Relaxed structures from a DFT study of an N dangling bond (backed by two Ga and one Al) near the interface of Al2O3 on Al0.25Ga0.75N(0001)

They can include metastable forms and reference structures, such as a clean host or a free molecule. Learned potentials proposed many of the starting structures, and made any amorphous part.

A reaction's end (Al71Ga56H5N75O79, net moment 1 μB), relaxed in HSE06:
286
Lattice="11.4785 0 0 -0.4415 11.47 0 -0.3357 -0.4538 23.5157" pbc="T T T"
N 3.485 0.881 0.025
N 5.569 3.177 0.05
N 2.52 3.993 0.132
N 10.941 4.787 0.124
N 7.837 5.493 0.076
N 0.793 10.09 0.072
N 0.35 1.681 0.213
N 8.714 2.395 0.16
N 4.709 6.285 0.214
N 6.921 8.593 0.193
N 6.527 0.159 0.326
N 1.687 7.069 0.335
N 10.032 7.844 0.335
N 3.94 9.325 0.253
N 9.109 10.921 0.334
Al 5.167 1.456 0.734
Ga 2.177 2.171 0.736
Ga 7.34 3.717 0.692
Ga 10.465 3.001 0.76
Ga 4.314 4.461 0.774
Ga 1.204 5.233 0.833
Ga 9.563 5.997 0.815
Ga 6.534 6.763 0.784
Al 3.468 7.565 0.832
Ga 2.56 10.619 0.764
Ga 10.949 11.34 0.818
Al 8.274 0.715 0.887
Ga 0.331 8.363 0.882
Ga 8.659 9.093 0.907
Al 5.658 9.83 0.865
N 5.161 1.39 2.679
N 2.144 2.164 2.711
N 10.504 2.966 2.714
N 7.388 3.723 2.694
N 4.304 4.487 2.734
N 6.513 6.796 2.741
N 3.385 7.556 2.73
N 2.541 10.664 2.726
N 8.231 0.679 2.766
N 1.227 5.291 2.78
N 9.602 6.011 2.771
N 0.378 8.309 2.816
N 8.715 9.088 2.824
N 5.649 9.886 2.752
N 10.938 11.369 2.76
Al 6.491 0.179 3.342
Al 3.434 0.926 3.342
Ga 5.629 3.191 3.324
Ga 3.856 9.358 3.347
Ga 0.355 1.696 3.362
Ga 8.723 2.472 3.358
Ga 2.542 3.969 3.356
Ga 10.935 4.741 3.392
Ga 7.82 5.5 3.361
Ga 4.74 6.282 3.351
Al 1.671 7.041 3.379
Ga 10.054 7.803 3.395
Ga 6.942 8.575 3.409
Ga 0.8 10.117 3.409
Ga 9.153 10.887 3.399
N 6.513 0.174 5.244
N 3.397 0.893 5.26
N 0.305 1.719 5.32
N 8.775 2.472 5.319
N 5.637 3.21 5.284
N 2.537 3.971 5.307
N 7.803 5.54 5.316
N 4.786 6.311 5.312
N 1.657 7.031 5.279
N 10.026 7.834 5.344
N 3.831 9.382 5.301
N 10.918 4.702 5.351
N 6.981 8.559 5.361
N 0.818 10.125 5.353
N 9.165 10.835 5.352
Ga 8.278 0.676 5.928
Ga 5.169 1.425 5.903
Ga 7.407 3.73 5.92
Ga 4.314 4.503 5.894
Ga 9.595 6.022 5.928
Al 6.522 6.802 5.912
Ga 3.422 7.578 5.918
Ga 0.341 8.323 5.94
Al 8.726 9.082 5.936
Ga 5.624 9.864 5.915
Al 2.546 10.627 5.928
Ga 11.382 -0.084 5.968
Ga 2.09 2.187 5.95
Al 10.496 2.953 5.952
Ga 1.216 5.249 5.954
N 4.266 4.493 7.836
N 6.529 6.804 7.801
N 8.748 9.096 7.832
N 2.563 10.604 7.829
N -0.062 -0.054 7.925
N 8.28 0.703 7.888
N 5.156 1.443 7.855
N 2.054 2.224 7.928
N 10.494 2.901 7.864
N 7.433 3.697 7.874
N 1.247 5.223 7.931
N 9.613 6.009 7.869
N 3.428 7.619 7.872
N 0.344 8.312 7.89
N 5.58 9.873 7.863
Ga 5.623 3.232 8.441
Ga 4.754 6.296 8.417
Ga 6.956 8.615 8.44
Ga 6.496 0.189 8.503
Ga 3.392 0.918 8.512
Al 0.326 1.686 8.546
Al 8.744 2.446 8.463
Al 2.568 3.967 8.481
Ga 10.903 4.715 8.508
Ga 7.836 5.52 8.47
Ga 1.675 7.05 8.509
Ga 10.053 7.791 8.507
Al 3.853 9.375 8.471
Ga 0.806 10.092 8.537
Ga 9.19 10.884 8.503
N 8.774 2.468 10.346
N 4.766 6.276 10.337
N 5.601 3.268 10.378
N 2.65 3.978 10.393
N 7.808 5.535 10.419
N 6.935 8.696 10.375
N 3.851 9.411 10.368
N 9.212 10.881 10.45
N 6.458 0.203 10.465
N 3.365 0.889 10.482
N 0.301 1.68 10.498
N 10.873 4.697 10.479
N 1.691 7.025 10.484
N 10.059 7.758 10.455
N 0.848 10.041 10.503
Ga 7.402 3.714 10.918
Ga 1.231 5.197 10.893
Ga 5.122 1.511 11.028
Al 10.455 2.93 11.044
Al 4.381 4.559 10.988
Ga 6.501 6.865 10.961
Ga 3.493 7.594 10.973
Ga 8.745 9.105 11.001
Al 5.591 9.905 10.99
Ga 8.279 0.686 11.058
Ga 2.083 2.227 11.066
Ga 0.337 8.253 11.145
Al 2.551 10.598 11.111
Ga -0.061 -0.187 11.183
Ga 9.536 6.009 11.173
H 8.314 0.712 12.598
O 1.153 4.985 12.723
O 6.603 7.347 12.725
O 5.329 9.904 12.73
O 4.741 2.018 12.848
O 7.336 3.365 12.752
O 4.735 4.758 12.754
O 3.879 7.476 12.775
O 9.072 8.956 12.823
O 10.407 2.975 12.871
O 2.59 10.783 12.906
O 1.881 2.423 12.991
O 9.006 6.11 13.009
O 0.237 7.871 13.048
O -0.241 10.723 12.989
Al 5.693 3.38 13.629
Al 8.161 7.644 13.559
Al 0.516 3.553 13.666
Al 5.325 8.291 13.695
Al 8.758 2.85 13.752
Al 3.996 6.037 13.8
Al 0.838 6.369 13.785
Al 4.162 10.732 13.837
Al 10.578 9.19 13.944
Al 3.331 2.154 13.985
Al 1.141 11.148 14.187
O 8.698 1.279 14.622
O -0.362 5.365 14.609
O 2.411 6.167 14.652
O 5.554 0.395 14.816
O 4.158 3.52 14.848
Al 9.335 5.706 14.798
O 6.971 8.559 14.754
O 5.109 6.777 14.914
O 4.245 9.302 14.869
O 3.111 0.676 14.99
O 9.594 7.602 14.99
O 0.447 0.796 15.064
O 6.7 2.909 15.085
O 9.03 3.956 15.052
O 0.751 9.644 15.122
O 9.485 10.192 15.113
Al 10.173 0.444 15.259
Al 7.054 1.081 15.434
O 0.841 3.349 15.4
O 7.526 5.85 15.535
Al 8.016 9.538 15.837
Al 6.514 7.237 16.008
Al 7.508 4.137 16.185
Al -0.118 4.738 16.332
Al 4.526 0.744 16.355
Al 2.361 6.339 16.424
O 7.283 11.007 16.404
Al 0.552 1.926 16.556
Al 4.365 3.849 16.59
Al 4.032 9.022 16.558
O 2.514 8.093 16.735
O 10.315 1.278 16.78
O 9.75 5.69 16.822
Al 0.99 9.107 16.77
O 0.754 6.12 16.897
Al 9.644 7.469 16.912
O 6.162 1.328 17.034
O 7.989 8.173 16.98
O 3.826 2.254 17.133
O 5.939 4.41 17.236
O 5.312 7.941 17.222
O 3.281 5.105 17.287
O 10.81 8.77 17.301
O 3.959 10.653 17.3
O -0.21 3.406 17.553
O 8.497 3.701 17.669
Al 7.174 0.28 17.927
O 1.513 1.319 17.991
Al 9.616 2.381 17.952
O 1.564 9.804 18.358
O 8.493 1.101 18.649
Al 9.082 5.242 18.563
Al 3.261 2.227 18.806
O 9.728 7.109 18.865
Al 5.075 7.585 18.948
Al 10.283 9.207 18.974
Al 1.524 -0.084 19.101
Al 5.888 4.547 19.058
O 5.908 10.704 19.088
O 2.097 3.582 19.195
Al 2.934 5.202 19.233
O 8.689 10.019 19.216
Al 4.09 10.569 19.216
O -0.63 10.92 19.19
Al 0.275 3.362 19.335
O 4.648 5.923 19.303
O 3.745 8.731 19.266
O 1.698 6.559 19.381
O 3.395 0.518 19.467
O 10.557 2.059 19.482
O 4.779 3.195 19.528
O 10.644 4.84 19.503
Al 1.942 8.371 19.513
Al 9.847 0.39 19.568
O 7.529 5.114 19.58
Al -0.18 6.569 19.695
Al 7.114 9.603 19.724
O 6.512 8.01 19.796
O 0.117 8.422 19.954
O 1.572 -0.326 21.026
O 3.079 4.96 21.149
O 6.704 2.018 21.228
O 0.544 3.523 21.221
O 3.99 10.532 21.194
O 9.282 0.528 21.294
O 2.044 8.654 21.325
O 3.402 2.186 21.434
Al 5.211 2.867 21.418
O 5.782 4.69 21.427
O 8.929 3.765 21.484
Al 7.581 5.041 21.519
O 10.821 6.284 21.465
O 7.238 9.672 21.495
Al 3.181 0.367 21.555
O 8.026 6.836 21.611
O 4.864 7.574 21.593
O 10.021 9.198 21.629
Al 0.456 9.541 21.632
Al 10.588 4.459 21.719
Al 8.32 2.039 21.778
Al 2.231 3.524 21.765
Al 6.642 7.99 21.759
Al 4.447 5.83 21.856
Al 3.682 8.917 21.901
H 2.673 6.866 21.959
Al 9.633 7.456 22.023
Al 8.742 10.396 22.031
H 0.01 1.204 22.709
H 6.218 -0.314 22.817
H 1.263 6.619 22.836
